Relaxed surfaces of Fe8Pt (I4/mmm)

Miller indices refer to the conventional cell with roughly a = 8.7 Å, c = 2.9 Å. A slab's termination, or an adsorbate's site, needn't be the most stable one. Unless it was free, the lattice is the bulk crystal's, which may come from another functional.

A (110) slab (16 Fe and 2 Pt atoms, net moment 45.8 μB), relaxed in r2SCAN with the first 6 atoms held:
18
Lattice="2.9024 0 0 1.4512 6.1615 0 0 0 24.4752" pbc="T T F"
Pt 0 0 11.204
Fe 1.451 2.116 11.204
Fe 2.902 4.046 11.204
Fe 1.451 0 13.319
Fe 2.902 2.068 13.271
Fe 1.451 4.094 13.271
Fe 0 0 7.114
Fe 1.451 2.063 7.201
Fe 2.902 4.099 7.201
Fe 1.451 0 9.038
Fe 2.902 2.067 9.161
Fe 1.451 4.094 9.161
Fe 0 0 15.3
Fe 1.451 2.074 15.299
Fe 2.902 4.087 15.299
Fe 2.902 2.1 17.349
Fe 1.451 4.062 17.349
Pt 1.451 0 17.362

A (301) slab (40 Fe and 5 Pt atoms, net moment 115.1 μB), relaxed in r2SCAN:
45
Lattice="7.5443 0 0 2.5123 7.1138 0 0 0 22.494" pbc="T T F"
Fe 5.874 2.43 7.148
Fe 8.325 2.444 7.081
Fe 4.247 4.73 7.148
Fe 5.077 7.036 7.081
Fe 0.019 0.013 7.197
Fe 5.081 0.019 7.198
Pt 3.351 2.37 7.166
Fe 1.71 4.784 7.198
Fe 6.759 4.781 7.216
Pt 1.656 1.171 9.174
Fe 4.229 1.174 9.217
Fe 6.647 1.229 9.152
Fe 2.515 3.597 9.217
Fe 5.053 3.574 9.211
Fe 7.546 3.574 9.197
Fe 3.372 5.859 9.152
Fe 5.883 5.926 9.197
Fe 8.385 5.932 9.197
Pt 0 0 11.247
Fe 4.981 0.024 11.223
Fe 5.852 2.393 11.247
Fe 1.681 4.688 11.223
Fe 4.205 4.721 11.247
Fe 6.699 4.739 11.242
Fe 3.358 2.375 11.252
Fe 8.375 2.425 11.271
Fe 5.076 7.09 11.271
Fe 1.671 1.182 13.297
Fe 4.174 1.188 13.297
Fe 6.685 1.255 13.342
Fe 2.51 3.54 13.297
Fe 5.004 3.54 13.283
Fe 7.542 3.517 13.277
Fe 3.41 5.885 13.342
Fe 5.827 5.94 13.277
Pt 8.401 5.942 13.32
Fe 3.297 2.333 15.278
Fe 8.346 2.329 15.296
Fe 5.81 2.384 15.346
Fe 4.182 4.684 15.346
Pt 6.706 4.743 15.328
Fe 4.976 7.094 15.296
Fe 10.038 7.1 15.297
Fe 4.98 0.077 15.413
Fe 1.731 4.67 15.413

A (101) slab (32 Fe and 4 Pt atoms, net moment 92.9 μB), relaxed in r2SCAN:
36
Lattice="6.3301 0 0 0.3327 6.3213 0 0 0 24.3291" pbc="T T F"
Fe 2.432 0.241 7.215
Fe 0.369 2.415 7.215
Fe 4.799 4.553 7.226
Pt 0.029 0.027 7.934
Fe 4.33 2.153 7.992
Fe 2.378 4.211 7.992
Fe 2.04 1.936 8.944
Fe 6.37 3.967 8.94
Fe 4.296 6.153 8.94
Fe 6.003 1.727 9.849
Fe 2.04 5.904 9.849
Fe 4.001 3.796 9.85
Fe 3.663 1.506 10.795
Fe 1.696 3.579 10.795
Pt 6.001 5.693 10.812
Fe 1.345 1.276 11.692
Fe 5.67 3.306 11.68
Fe 3.6 5.489 11.68
Fe 5.326 1.121 12.649
Fe 3.322 3.152 12.637
Fe 1.4 5.26 12.649
Fe 2.97 0.849 13.534
Fe 1.004 2.922 13.534
Pt 5.328 5.055 13.517
Fe 0.666 0.632 14.479
Fe 4.994 2.701 14.48
Fe 2.96 4.845 14.48
Fe 4.627 0.461 15.389
Fe 2.626 2.492 15.385
Fe 0.703 4.596 15.389
Fe 2.289 0.217 16.337
Fe 0.337 2.274 16.337
Pt 4.638 4.4 16.395
Fe 4.298 2.012 17.114
Fe 2.235 4.186 17.114
Fe 6.531 6.196 17.103

A (310) slab (32 Fe and 4 Pt atoms, net moment 93.3 μB), relaxed in r2SCAN:
36
Lattice="2.9024 0 0 1.4512 13.7775 0 0 0 24.3787" pbc="T T F"
Fe 1.452 3.76 7.229
Fe 1.452 13.062 7.248
Fe 2.903 8.403 7.289
Pt 2.903 11.033 7.921
Fe 1.452 6.472 8.024
Fe 2.903 1.901 8.052
Fe 2.903 4.591 8.899
Fe 1.452 0.078 8.978
Fe 1.452 9.19 9.04
Fe 1.451 11.955 9.84
Fe 1.452 2.76 9.893
Fe 2.903 7.426 9.884
Fe 2.902 0.936 10.804
Pt 1.451 5.532 10.832
Fe 2.903 10.113 10.846
Fe 2.902 12.816 11.63
Fe 1.451 8.285 11.74
Fe 2.902 3.626 11.753
Fe 1.451 1.885 12.626
Fe 1.451 11.004 12.639
Fe 2.902 6.473 12.748
Fe 2.902 9.175 13.533
Pt 1.451 13.756 13.547
Fe 1.451 4.575 13.575
Fe 2.902 2.751 14.485
Fe 1.451 7.333 14.539
Fe 2.902 11.862 14.495
Fe 1.451 10.099 15.338
Fe 2.902 5.433 15.401
Fe 1.451 0.92 15.479
Fe 1.451 3.61 16.327
Fe 1.451 12.817 16.354
Pt 2.902 8.255 16.457
Fe 2.902 1.751 17.149
Fe 1.45 6.226 17.13
Fe 2.902 10.885 17.089
